Relaxed surfaces of Zr3NiBi7 (Pnma)

Miller indices refer to the conventional cell with roughly a = 18.1 Å, b = 4.1 Å, c = 14.9 Å. A slab's termination, or an adsorbate's site, needn't be the most stable one. Unless it was free, the lattice is the bulk crystal's, which may come from another functional.

A (100) slab (28 Bi, 4 Ni and 12 Zr atoms), relaxed in RPBE:
44
Lattice="4.1552 0 0 0 15.2464 0 0 0 32.5659" pbc="T T F"
Bi 3.116 3.199 7.485
Bi 3.116 6.415 7.602
Ni 1.039 4.778 8.374
Bi 3.116 10.269 8.678
Bi 3.116 14.377 8.72
Zr 1.039 1.53 9.14
Zr 1.039 8.019 9.357
Zr 1.039 12.22 9.937
Bi 1.039 4.788 10.972
Bi 3.116 2.23 11.346
Bi 3.116 7.319 11.572
Bi 1.039 14.878 11.712
Bi 1.039 9.826 12.045
Bi 3.116 12.357 12.465
Zr 3.116 4.792 13.475
Zr 3.116 0.437 13.922
Zr 3.116 9.033 14.27
Bi 1.039 2.68 14.473
Bi 1.039 6.763 14.922
Ni 3.116 12.322 15.15
Bi 1.039 14.055 15.553
Bi 1.039 10.676 15.88
Bi 3.116 4.571 16.686
Bi 3.116 1.192 17.013
Ni 1.039 2.925 17.416
Bi 3.116 8.484 17.643
Bi 3.116 12.566 18.093
Zr 1.039 6.214 18.296
Zr 1.039 14.81 18.644
Zr 1.039 10.454 19.091
Bi 1.039 2.89 20.101
Bi 3.116 5.42 20.521
Bi 3.116 0.368 20.854
Bi 1.039 7.928 20.994
Bi 1.039 13.016 21.22
Bi 3.116 10.458 21.594
Zr 3.116 3.026 22.629
Zr 3.116 7.227 23.209
Zr 3.116 13.716 23.425
Bi 1.039 0.869 23.845
Bi 1.039 4.977 23.888
Ni 3.116 10.469 24.192
Bi 1.039 8.831 24.964
Bi 1.039 12.047 25.081

A (100) slab with H added as an adsorbate (56 Bi, 1 H, 8 Ni and 24 Zr atoms), relaxed in RPBE with the first 72 atoms held:
89
Lattice="8.3105 0 0 0 15.2464 0 0 0 32.5659" pbc="T T F"
Bi 3.116 3.199 6.235
Bi 7.272 3.199 6.235
Bi 3.116 6.415 6.352
Bi 7.272 6.415 6.352
Ni 1.039 4.778 7.124
Ni 5.194 4.778 7.124
Bi 3.116 10.269 7.428
Bi 7.272 10.269 7.428
Bi 3.116 14.377 7.47
Bi 7.272 14.377 7.47
Zr 1.039 1.53 7.89
Zr 5.194 1.53 7.89
Zr 1.039 8.019 8.107
Zr 5.194 8.019 8.107
Zr 1.039 12.22 8.687
Zr 5.194 12.22 8.687
Bi 1.039 4.788 9.722
Bi 5.194 4.788 9.722
Bi 3.116 2.23 10.096
Bi 7.272 2.23 10.096
Bi 3.116 7.319 10.322
Bi 7.272 7.319 10.322
Bi 1.039 14.878 10.462
Bi 5.194 14.878 10.462
Bi 1.039 9.826 10.795
Bi 5.194 9.826 10.795
Bi 3.116 12.357 11.215
Bi 7.272 12.357 11.215
Zr 3.116 4.792 12.225
Zr 7.272 4.792 12.225
Zr 3.116 0.437 12.672
Zr 7.272 0.437 12.672
Zr 3.116 9.033 13.02
Zr 7.272 9.033 13.02
Bi 1.039 2.68 13.223
Bi 5.194 2.68 13.223
Bi 1.039 6.763 13.672
Bi 5.194 6.763 13.672
Ni 3.116 12.322 13.9
Ni 7.272 12.322 13.9
Bi 1.039 14.055 14.303
Bi 5.194 14.055 14.303
Bi 1.039 10.676 14.63
Bi 5.194 10.676 14.63
Bi 3.116 4.571 15.436
Bi 7.272 4.571 15.436
Bi 3.116 1.192 15.763
Bi 7.272 1.192 15.763
Ni 1.039 2.925 16.166
Ni 5.194 2.925 16.166
Bi 3.116 8.484 16.393
Bi 7.272 8.484 16.393
Bi 3.116 12.566 16.843
Bi 7.272 12.566 16.843
Zr 1.039 6.214 17.046
Zr 5.194 6.214 17.046
Zr 1.039 14.81 17.394
Zr 5.194 14.81 17.394
Zr 1.039 10.454 17.841
Zr 5.194 10.454 17.841
Bi 1.039 2.89 18.851
Bi 5.194 2.89 18.851
Bi 3.116 5.42 19.271
Bi 7.272 5.42 19.271
Bi 3.116 0.368 19.604
Bi 7.272 0.368 19.604
Bi 1.039 7.928 19.744
Bi 5.194 7.928 19.744
Bi 1.039 13.016 19.97
Bi 5.194 13.016 19.97
Bi 3.116 10.458 20.344
Bi 7.272 10.458 20.344
Zr 3.11 3.049 21.383
Zr 7.277 3.034 21.377
Zr 3.127 7.225 21.971
Zr 7.287 7.239 21.955
Zr 3.099 13.818 22.194
Zr 7.277 13.796 22.178
H 3.923 11.916 22.533
Bi 5.188 0.911 22.635
Bi 5.206 4.995 22.644
Bi 1.028 0.934 22.672
Bi 1.034 4.996 22.67
Ni 7.29 10.386 22.966
Ni 3.128 10.619 22.96
Bi 5.185 8.845 23.735
Bi 1.094 8.867 23.73
Bi 0.989 12.104 23.855
Bi 5.425 12.062 24.083

A (100) slab with H added as an adsorbate (56 Bi, 1 H, 8 Ni and 24 Zr atoms), relaxed in RPBE with the first 72 atoms held:
89
Lattice="8.3105 0 0 0 15.2464 0 0 0 32.5659" pbc="T T F"
Bi 3.116 3.199 6.235
Bi 7.272 3.199 6.235
Bi 3.116 6.415 6.352
Bi 7.272 6.415 6.352
Ni 1.039 4.778 7.124
Ni 5.194 4.778 7.124
Bi 3.116 10.269 7.428
Bi 7.272 10.269 7.428
Bi 3.116 14.377 7.47
Bi 7.272 14.377 7.47
Zr 1.039 1.53 7.89
Zr 5.194 1.53 7.89
Zr 1.039 8.019 8.107
Zr 5.194 8.019 8.107
Zr 1.039 12.22 8.687
Zr 5.194 12.22 8.687
Bi 1.039 4.788 9.722
Bi 5.194 4.788 9.722
Bi 3.116 2.23 10.096
Bi 7.272 2.23 10.096
Bi 3.116 7.319 10.322
Bi 7.272 7.319 10.322
Bi 1.039 14.878 10.462
Bi 5.194 14.878 10.462
Bi 1.039 9.826 10.795
Bi 5.194 9.826 10.795
Bi 3.116 12.357 11.215
Bi 7.272 12.357 11.215
Zr 3.116 4.792 12.225
Zr 7.272 4.792 12.225
Zr 3.116 0.437 12.672
Zr 7.272 0.437 12.672
Zr 3.116 9.033 13.02
Zr 7.272 9.033 13.02
Bi 1.039 2.68 13.223
Bi 5.194 2.68 13.223
Bi 1.039 6.763 13.672
Bi 5.194 6.763 13.672
Ni 3.116 12.322 13.9
Ni 7.272 12.322 13.9
Bi 1.039 14.055 14.303
Bi 5.194 14.055 14.303
Bi 1.039 10.676 14.63
Bi 5.194 10.676 14.63
Bi 3.116 4.571 15.436
Bi 7.272 4.571 15.436
Bi 3.116 1.192 15.763
Bi 7.272 1.192 15.763
Ni 1.039 2.925 16.166
Ni 5.194 2.925 16.166
Bi 3.116 8.484 16.393
Bi 7.272 8.484 16.393
Bi 3.116 12.566 16.843
Bi 7.272 12.566 16.843
Zr 1.039 6.214 17.046
Zr 5.194 6.214 17.046
Zr 1.039 14.81 17.394
Zr 5.194 14.81 17.394
Zr 1.039 10.454 17.841
Zr 5.194 10.454 17.841
Bi 1.039 2.89 18.851
Bi 5.194 2.89 18.851
Bi 3.116 5.42 19.271
Bi 7.272 5.42 19.271
Bi 3.116 0.368 19.604
Bi 7.272 0.368 19.604
Bi 1.039 7.928 19.744
Bi 5.194 7.928 19.744
Bi 1.039 13.016 19.97
Bi 5.194 13.016 19.97
Bi 3.116 10.458 20.344
Bi 7.272 10.458 20.344
Zr 3.118 3.044 21.371
Zr 7.278 3.04 21.371
Zr 3.119 7.212 21.955
Zr 7.272 7.24 21.963
Zr 3.114 13.676 22.182
Zr 7.277 13.753 22.244
Bi 1.072 0.896 22.535
Bi 5.17 0.897 22.533
Bi 1.037 4.98 22.648
Bi 5.202 4.984 22.647
Ni 3.121 10.454 22.923
Ni 7.273 10.524 22.953
Bi 1.032 8.849 23.667
Bi 5.205 8.835 23.693
Bi 5.184 12.037 23.889
Bi 1.045 12.05 23.908
H 7.307 14.051 24.106

A (100) slab with H added as an adsorbate (56 Bi, 1 H, 8 Ni and 24 Zr atoms), relaxed in RPBE with the first 72 atoms held:
89
Lattice="8.3105 0 0 0 15.2464 0 0 0 32.5659" pbc="T T F"
Bi 3.116 3.199 6.235
Bi 7.272 3.199 6.235
Bi 3.116 6.415 6.352
Bi 7.272 6.415 6.352
Ni 1.039 4.778 7.124
Ni 5.194 4.778 7.124
Bi 3.116 10.269 7.428
Bi 7.272 10.269 7.428
Bi 3.116 14.377 7.47
Bi 7.272 14.377 7.47
Zr 1.039 1.53 7.89
Zr 5.194 1.53 7.89
Zr 1.039 8.019 8.107
Zr 5.194 8.019 8.107
Zr 1.039 12.22 8.687
Zr 5.194 12.22 8.687
Bi 1.039 4.788 9.722
Bi 5.194 4.788 9.722
Bi 3.116 2.23 10.096
Bi 7.272 2.23 10.096
Bi 3.116 7.319 10.322
Bi 7.272 7.319 10.322
Bi 1.039 14.878 10.462
Bi 5.194 14.878 10.462
Bi 1.039 9.826 10.795
Bi 5.194 9.826 10.795
Bi 3.116 12.357 11.215
Bi 7.272 12.357 11.215
Zr 3.116 4.792 12.225
Zr 7.272 4.792 12.225
Zr 3.116 0.437 12.672
Zr 7.272 0.437 12.672
Zr 3.116 9.033 13.02
Zr 7.272 9.033 13.02
Bi 1.039 2.68 13.223
Bi 5.194 2.68 13.223
Bi 1.039 6.763 13.672
Bi 5.194 6.763 13.672
Ni 3.116 12.322 13.9
Ni 7.272 12.322 13.9
Bi 1.039 14.055 14.303
Bi 5.194 14.055 14.303
Bi 1.039 10.676 14.63
Bi 5.194 10.676 14.63
Bi 3.116 4.571 15.436
Bi 7.272 4.571 15.436
Bi 3.116 1.192 15.763
Bi 7.272 1.192 15.763
Ni 1.039 2.925 16.166
Ni 5.194 2.925 16.166
Bi 3.116 8.484 16.393
Bi 7.272 8.484 16.393
Bi 3.116 12.566 16.843
Bi 7.272 12.566 16.843
Zr 1.039 6.214 17.046
Zr 5.194 6.214 17.046
Zr 1.039 14.81 17.394
Zr 5.194 14.81 17.394
Zr 1.039 10.454 17.841
Zr 5.194 10.454 17.841
Bi 1.039 2.89 18.851
Bi 5.194 2.89 18.851
Bi 3.116 5.42 19.271
Bi 7.272 5.42 19.271
Bi 3.116 0.368 19.604
Bi 7.272 0.368 19.604
Bi 1.039 7.928 19.744
Bi 5.194 7.928 19.744
Bi 1.039 13.016 19.97
Bi 5.194 13.016 19.97
Bi 3.116 10.458 20.344
Bi 7.272 10.458 20.344
Zr 3.137 2.999 21.375
Zr 7.251 2.999 21.375
Zr 3.052 7.185 21.974
Zr 7.336 7.185 21.974
Zr 3.137 13.758 22.175
Zr 7.251 13.758 22.175
H 1.039 7.444 22.532
Bi 1.039 0.895 22.611
Bi 5.194 0.877 22.636
Bi 5.194 4.974 22.659
Bi 1.039 4.822 22.757
Ni 3.097 10.435 22.956
Ni 7.291 10.435 22.956
Bi 5.194 8.81 23.668
Bi 5.194 12.037 23.807
Bi 1.039 12.136 23.845
Bi 1.039 9.005 24.011

A (100) slab with N added as an adsorbate (56 Bi, 1 N, 8 Ni and 24 Zr atoms), relaxed in RPBE with the first 72 atoms held:
89
Lattice="8.3105 0 0 0 15.2464 0 0 0 32.5659" pbc="T T F"
Bi 3.116 3.199 6.235
Bi 7.272 3.199 6.235
Bi 3.116 6.415 6.352
Bi 7.272 6.415 6.352
Ni 1.039 4.778 7.124
Ni 5.194 4.778 7.124
Bi 3.116 10.269 7.428
Bi 7.272 10.269 7.428
Bi 3.116 14.377 7.47
Bi 7.272 14.377 7.47
Zr 1.039 1.53 7.89
Zr 5.194 1.53 7.89
Zr 1.039 8.019 8.107
Zr 5.194 8.019 8.107
Zr 1.039 12.22 8.687
Zr 5.194 12.22 8.687
Bi 1.039 4.788 9.722
Bi 5.194 4.788 9.722
Bi 3.116 2.23 10.096
Bi 7.272 2.23 10.096
Bi 3.116 7.319 10.322
Bi 7.272 7.319 10.322
Bi 1.039 14.878 10.462
Bi 5.194 14.878 10.462
Bi 1.039 9.826 10.795
Bi 5.194 9.826 10.795
Bi 3.116 12.357 11.215
Bi 7.272 12.357 11.215
Zr 3.116 4.792 12.225
Zr 7.272 4.792 12.225
Zr 3.116 0.437 12.672
Zr 7.272 0.437 12.672
Zr 3.116 9.033 13.02
Zr 7.272 9.033 13.02
Bi 1.039 2.68 13.223
Bi 5.194 2.68 13.223
Bi 1.039 6.763 13.672
Bi 5.194 6.763 13.672
Ni 3.116 12.322 13.9
Ni 7.272 12.322 13.9
Bi 1.039 14.055 14.303
Bi 5.194 14.055 14.303
Bi 1.039 10.676 14.63
Bi 5.194 10.676 14.63
Bi 3.116 4.571 15.436
Bi 7.272 4.571 15.436
Bi 3.116 1.192 15.763
Bi 7.272 1.192 15.763
Ni 1.039 2.925 16.166
Ni 5.194 2.925 16.166
Bi 3.116 8.484 16.393
Bi 7.272 8.484 16.393
Bi 3.116 12.566 16.843
Bi 7.272 12.566 16.843
Zr 1.039 6.214 17.046
Zr 5.194 6.214 17.046
Zr 1.039 14.81 17.394
Zr 5.194 14.81 17.394
Zr 1.039 10.454 17.841
Zr 5.194 10.454 17.841
Bi 1.039 2.89 18.851
Bi 5.194 2.89 18.851
Bi 3.116 5.42 19.271
Bi 7.272 5.42 19.271
Bi 3.116 0.368 19.604
Bi 7.272 0.368 19.604
Bi 1.039 7.928 19.744
Bi 5.194 7.928 19.744
Bi 1.039 13.016 19.97
Bi 5.194 13.016 19.97
Bi 3.116 10.458 20.344
Bi 7.272 10.458 20.344
Zr 2.874 3.165 21.461
Zr 7.515 3.163 21.46
Zr 3.169 7.234 21.964
Zr 7.219 7.235 21.964
Zr 3.209 13.469 22.234
Zr 7.178 13.473 22.233
N 1.039 3.071 22.266
Bi 5.191 0.835 22.505
Bi 5.195 4.983 22.641
Ni 3.074 10.589 22.985
Ni 7.313 10.581 22.984
Bi 1.039 5.368 23.306
Bi 1.038 15.022 23.617
Bi 1.04 8.788 23.701
Bi 5.193 8.859 23.721
Bi 5.196 11.983 24.107
Bi 1.036 11.964 24.27

A (100) slab with N added as an adsorbate (56 Bi, 1 N, 8 Ni and 24 Zr atoms), relaxed in RPBE with the first 72 atoms held:
89
Lattice="8.3105 0 0 0 15.2464 0 0 0 32.5659" pbc="T T F"
Bi 3.116 3.199 6.235
Bi 7.272 3.199 6.235
Bi 3.116 6.415 6.352
Bi 7.272 6.415 6.352
Ni 1.039 4.778 7.124
Ni 5.194 4.778 7.124
Bi 3.116 10.269 7.428
Bi 7.272 10.269 7.428
Bi 3.116 14.377 7.47
Bi 7.272 14.377 7.47
Zr 1.039 1.53 7.89
Zr 5.194 1.53 7.89
Zr 1.039 8.019 8.107
Zr 5.194 8.019 8.107
Zr 1.039 12.22 8.687
Zr 5.194 12.22 8.687
Bi 1.039 4.788 9.722
Bi 5.194 4.788 9.722
Bi 3.116 2.23 10.096
Bi 7.272 2.23 10.096
Bi 3.116 7.319 10.322
Bi 7.272 7.319 10.322
Bi 1.039 14.878 10.462
Bi 5.194 14.878 10.462
Bi 1.039 9.826 10.795
Bi 5.194 9.826 10.795
Bi 3.116 12.357 11.215
Bi 7.272 12.357 11.215
Zr 3.116 4.792 12.225
Zr 7.272 4.792 12.225
Zr 3.116 0.437 12.672
Zr 7.272 0.437 12.672
Zr 3.116 9.033 13.02
Zr 7.272 9.033 13.02
Bi 1.039 2.68 13.223
Bi 5.194 2.68 13.223
Bi 1.039 6.763 13.672
Bi 5.194 6.763 13.672
Ni 3.116 12.322 13.9
Ni 7.272 12.322 13.9
Bi 1.039 14.055 14.303
Bi 5.194 14.055 14.303
Bi 1.039 10.676 14.63
Bi 5.194 10.676 14.63
Bi 3.116 4.571 15.436
Bi 7.272 4.571 15.436
Bi 3.116 1.192 15.763
Bi 7.272 1.192 15.763
Ni 1.039 2.925 16.166
Ni 5.194 2.925 16.166
Bi 3.116 8.484 16.393
Bi 7.272 8.484 16.393
Bi 3.116 12.566 16.843
Bi 7.272 12.566 16.843
Zr 1.039 6.214 17.046
Zr 5.194 6.214 17.046
Zr 1.039 14.81 17.394
Zr 5.194 14.81 17.394
Zr 1.039 10.454 17.841
Zr 5.194 10.454 17.841
Bi 1.039 2.89 18.851
Bi 5.194 2.89 18.851
Bi 3.116 5.42 19.271
Bi 7.272 5.42 19.271
Bi 3.116 0.368 19.604
Bi 7.272 0.368 19.604
Bi 1.039 7.928 19.744
Bi 5.194 7.928 19.744
Bi 1.039 13.016 19.97
Bi 5.194 13.016 19.97
Bi 3.116 10.458 20.344
Bi 7.272 10.458 20.344
Zr 3.214 2.943 21.39
Zr 7.174 2.942 21.39
Zr 2.856 7.232 22.104
Zr 7.533 7.233 22.105
Zr 3.134 13.761 22.182
Zr 7.253 13.763 22.182
Bi 5.193 0.822 22.703
Bi 5.194 5.035 22.652
Bi 1.039 0.866 22.781
N 1.039 6.765 22.924
Ni 3.088 9.985 22.951
Ni 7.299 9.976 22.951
Bi 1.039 4.154 23.206
Bi 5.195 11.782 23.597
Bi 1.037 11.975 23.726
Bi 5.191 8.622 24.026
Bi 1.04 8.9 24.303

A (100) slab with N added as an adsorbate (56 Bi, 1 N, 8 Ni and 24 Zr atoms), relaxed in RPBE with the first 72 atoms held:
89
Lattice="8.3105 0 0 0 15.2464 0 0 0 32.5659" pbc="T T F"
Bi 3.116 3.199 6.235
Bi 7.272 3.199 6.235
Bi 3.116 6.415 6.352
Bi 7.272 6.415 6.352
Ni 1.039 4.778 7.124
Ni 5.194 4.778 7.124
Bi 3.116 10.269 7.428
Bi 7.272 10.269 7.428
Bi 3.116 14.377 7.47
Bi 7.272 14.377 7.47
Zr 1.039 1.53 7.89
Zr 5.194 1.53 7.89
Zr 1.039 8.019 8.107
Zr 5.194 8.019 8.107
Zr 1.039 12.22 8.687
Zr 5.194 12.22 8.687
Bi 1.039 4.788 9.722
Bi 5.194 4.788 9.722
Bi 3.116 2.23 10.096
Bi 7.272 2.23 10.096
Bi 3.116 7.319 10.322
Bi 7.272 7.319 10.322
Bi 1.039 14.878 10.462
Bi 5.194 14.878 10.462
Bi 1.039 9.826 10.795
Bi 5.194 9.826 10.795
Bi 3.116 12.357 11.215
Bi 7.272 12.357 11.215
Zr 3.116 4.792 12.225
Zr 7.272 4.792 12.225
Zr 3.116 0.437 12.672
Zr 7.272 0.437 12.672
Zr 3.116 9.033 13.02
Zr 7.272 9.033 13.02
Bi 1.039 2.68 13.223
Bi 5.194 2.68 13.223
Bi 1.039 6.763 13.672
Bi 5.194 6.763 13.672
Ni 3.116 12.322 13.9
Ni 7.272 12.322 13.9
Bi 1.039 14.055 14.303
Bi 5.194 14.055 14.303
Bi 1.039 10.676 14.63
Bi 5.194 10.676 14.63
Bi 3.116 4.571 15.436
Bi 7.272 4.571 15.436
Bi 3.116 1.192 15.763
Bi 7.272 1.192 15.763
Ni 1.039 2.925 16.166
Ni 5.194 2.925 16.166
Bi 3.116 8.484 16.393
Bi 7.272 8.484 16.393
Bi 3.116 12.566 16.843
Bi 7.272 12.566 16.843
Zr 1.039 6.214 17.046
Zr 5.194 6.214 17.046
Zr 1.039 14.81 17.394
Zr 5.194 14.81 17.394
Zr 1.039 10.454 17.841
Zr 5.194 10.454 17.841
Bi 1.039 2.89 18.851
Bi 5.194 2.89 18.851
Bi 3.116 5.42 19.271
Bi 7.272 5.42 19.271
Bi 3.116 0.368 19.604
Bi 7.272 0.368 19.604
Bi 1.039 7.928 19.744
Bi 5.194 7.928 19.744
Bi 1.039 13.016 19.97
Bi 5.194 13.016 19.97
Bi 3.116 10.458 20.344
Bi 7.272 10.458 20.344
Zr 3.204 3.152 21.387
Zr 7.184 3.151 21.386
Zr 3.153 7.241 21.957
Zr 7.238 7.241 21.957
Zr 2.761 13.941 22.316
Zr 7.633 13.946 22.317
Bi 5.193 0.907 22.597
Bi 1.038 5.103 22.695
Bi 5.195 5.042 22.81
Ni 3.123 10.104 22.934
Ni 7.27 10.099 22.934
N 1.042 14.739 22.899
Bi 1.039 1.978 23.26
Bi 5.199 11.784 23.378
Bi 1.042 11.682 23.899
Bi 1.042 8.592 23.97
Bi 5.195 8.636 23.953

A (100) slab (56 Bi, 8 Ni and 24 Zr atoms), relaxed in RPBE with the first 72 atoms held:
88
Lattice="8.3105 0 0 0 15.2464 0 0 0 32.5659" pbc="T T F"
Bi 3.116 3.199 6.235
Bi 7.272 3.199 6.235
Bi 3.116 6.415 6.352
Bi 7.272 6.415 6.352
Ni 1.039 4.778 7.124
Ni 5.194 4.778 7.124
Bi 3.116 10.269 7.428
Bi 7.272 10.269 7.428
Bi 3.116 14.377 7.47
Bi 7.272 14.377 7.47
Zr 1.039 1.53 7.89
Zr 5.194 1.53 7.89
Zr 1.039 8.019 8.107
Zr 5.194 8.019 8.107
Zr 1.039 12.22 8.687
Zr 5.194 12.22 8.687
Bi 1.039 4.788 9.722
Bi 5.194 4.788 9.722
Bi 3.116 2.23 10.096
Bi 7.272 2.23 10.096
Bi 3.116 7.319 10.322
Bi 7.272 7.319 10.322
Bi 1.039 14.878 10.462
Bi 5.194 14.878 10.462
Bi 1.039 9.826 10.795
Bi 5.194 9.826 10.795
Bi 3.116 12.357 11.215
Bi 7.272 12.357 11.215
Zr 3.116 4.792 12.225
Zr 7.272 4.792 12.225
Zr 3.116 0.437 12.672
Zr 7.272 0.437 12.672
Zr 3.116 9.033 13.02
Zr 7.272 9.033 13.02
Bi 1.039 2.68 13.223
Bi 5.194 2.68 13.223
Bi 1.039 6.763 13.672
Bi 5.194 6.763 13.672
Ni 3.116 12.322 13.9
Ni 7.272 12.322 13.9
Bi 1.039 14.055 14.303
Bi 5.194 14.055 14.303
Bi 1.039 10.676 14.63
Bi 5.194 10.676 14.63
Bi 3.116 4.571 15.436
Bi 7.272 4.571 15.436
Bi 3.116 1.192 15.763
Bi 7.272 1.192 15.763
Ni 1.039 2.925 16.166
Ni 5.194 2.925 16.166
Bi 3.116 8.484 16.393
Bi 7.272 8.484 16.393
Bi 3.116 12.566 16.843
Bi 7.272 12.566 16.843
Zr 1.039 6.214 17.046
Zr 5.194 6.214 17.046
Zr 1.039 14.81 17.394
Zr 5.194 14.81 17.394
Zr 1.039 10.454 17.841
Zr 5.194 10.454 17.841
Bi 1.039 2.89 18.851
Bi 5.194 2.89 18.851
Bi 3.116 5.42 19.271
Bi 7.272 5.42 19.271
Bi 3.116 0.368 19.604
Bi 7.272 0.368 19.604
Bi 1.039 7.928 19.744
Bi 5.194 7.928 19.744
Bi 1.039 13.016 19.97
Bi 5.194 13.016 19.97
Bi 3.116 10.458 20.344
Bi 7.272 10.458 20.344
Zr 3.118 3.014 21.383
Zr 7.27 3.014 21.383
Zr 3.117 7.23 21.958
Zr 7.271 7.231 21.958
Zr 3.114 13.733 22.178
Zr 7.274 13.734 22.178
Bi 1.039 0.886 22.618
Bi 5.194 0.881 22.611
Bi 1.039 4.98 22.62
Bi 5.194 4.98 22.629
Ni 3.116 10.473 22.944
Ni 7.272 10.472 22.943
Bi 1.039 8.836 23.71
Bi 5.194 8.835 23.711
Bi 1.038 12.056 23.833
Bi 5.194 12.055 23.823
